Relaxed surfaces of LaS2CaSeAg (R3m)

Miller indices refer to the conventional cell with roughly a = 4.2 Å, c = 30.3 Å. A slab's termination, or an adsorbate's site, needn't be the most stable one. Unless it was free, the lattice is the bulk crystal's, which may come from another functional.

A (01-18) slab (5 Ag, 5 Ca, 5 La, 10 S and 5 Se atoms), relaxed in r2SCAN with the first 8 atoms held:
30
Lattice="4.283 0 0 0 14.0051 0 0 0 27.0909" pbc="T T F"
Se 2.142 4.383 11.393
S 0 7.817 13.072
La 2.142 9.627 13.131
S 0 11.72 13.473
Ca 2.142 13.842 13.844
Ag 2.142 3.412 13.917
Se 0 1.763 14.019
S 2.142 5.197 15.698
S 0 13.123 7.804
La 2.142 0.879 8.069
S 0 2.848 8.289
Se 0 6.853 8.476
Ca 2.142 4.898 8.644
Ag 2.142 8.05 9.467
S 2.142 10.36 10.401
La 0 12.178 10.435
S 2.142 0.271 10.845
Ag 0 6.247 11.067
Ca 0 2.487 11.244
La 0 6.989 15.754
S 2.142 9.144 16.064
Ca 0 11.305 16.477
Ag 0 1.076 16.689
Se 2.142 13.276 16.666
La 2.142 4.344 18.355
S 0 2.681 18.598
S 0 6.599 18.645
Ca 2.142 8.597 18.873
Ag 2.142 11.898 18.874
Se 0 10.473 19.364

A (0 1 -1 11) slab (5 Ag, 5 Ca, 5 La, 10 S and 5 Se atoms), relaxed in r2SCAN with the first 12 atoms held:
30
Lattice="4.283 0 0 2.1415 16.8309 0 0 0 26.7126" pbc="T T F"
Ca 4.283 13.698 11.708
S 4.283 4.869 12.19
Se 2.142 15.573 12.181
Ag 2.142 0.386 12.337
La 2.142 6.648 12.531
S 4.283 8.662 13.195
Ca 2.142 10.701 13.893
S 2.142 1.872 14.375
Se 4.283 12.576 14.366
Ag 2.142 14.22 14.522
La 4.283 3.651 14.716
S 2.142 5.665 15.38
S 4.283 10.977 7.818
La 2.142 12.661 8.372
S 4.283 14.581 8.9
Ca 2.142 16.573 9.572
Se 2.142 1.639 9.878
S 2.142 7.83 10.033
La 4.283 9.565 10.247
Ag 4.283 2.755 10.89
S 2.142 11.638 11.034
Ca 4.283 7.634 16.099
Ag 4.283 11.029 16.413
Se 2.142 9.574 16.717
S 2.142 15.644 16.657
La 2.142 0.489 16.777
S 4.283 2.679 17.5
Ca 2.142 4.554 18.052
Ag 2.142 7.795 18.62
Se 4.283 6.35 18.837

A (0001) slab (2 Ag, 2 Ca, 2 La, 4 S and 2 Se atoms), relaxed in r2SCAN with the first 6 atoms held:
12
Lattice="4.283 0 0 -2.1415 3.7092 0 0 0 32.9481" pbc="T T F"
Ca 0 0 12.631
Se 2.142 1.236 14.119
Ag 0 2.473 15.213
S 0 2.473 17.735
La 0 0 19.058
S 2.142 1.236 20.781
S 0 0 7.963
La 2.142 1.236 9.174
S 0 2.473 11.049
Ca 0 2.473 22.383
Se 0 0 24.075
Ag 2.142 1.236 24.73

A (01-15) slab (5 Ag, 5 Ca, 5 La, 10 S and 5 Se atoms), relaxed in r2SCAN with the first 8 atoms held:
30
Lattice="4.283 0 0 2.1415 11.6844 0 0 0 29.5644" pbc="T T F"
S 4.283 2.002 12.302
Ag 4.283 9.584 14.115
Se 2.142 8.001 14.585
Ca 4.283 6.085 14.847
S 2.142 3.933 14.963
La 4.283 1.817 15.1
S 2.142 0.04 15.449
Ag 2.142 7.622 17.263
Se 4.283 0.078 8.008
Ca 4.283 9.898 8.663
Ag 2.142 1.485 8.771
S 2.142 7.764 8.771
La 4.283 5.819 9.009
S 2.142 3.971 9.114
Ag 4.283 0.075 10.661
Se 4.283 10.098 11.455
Ca 2.142 8.174 11.747
S 4.283 5.911 11.797
La 2.142 3.763 12.013
Se 4.283 6.054 17.72
S 4.283 2.002 18.047
Ca 2.142 4.174 18.086
La 4.283 11.525 18.285
S 2.142 9.749 18.586
Ag 4.283 5.779 20.618
Ca 4.283 2.2 20.941
Se 2.142 4.089 20.929
S 2.142 0.129 21.152
La 2.142 9.541 21.379
S 4.283 7.949 21.883
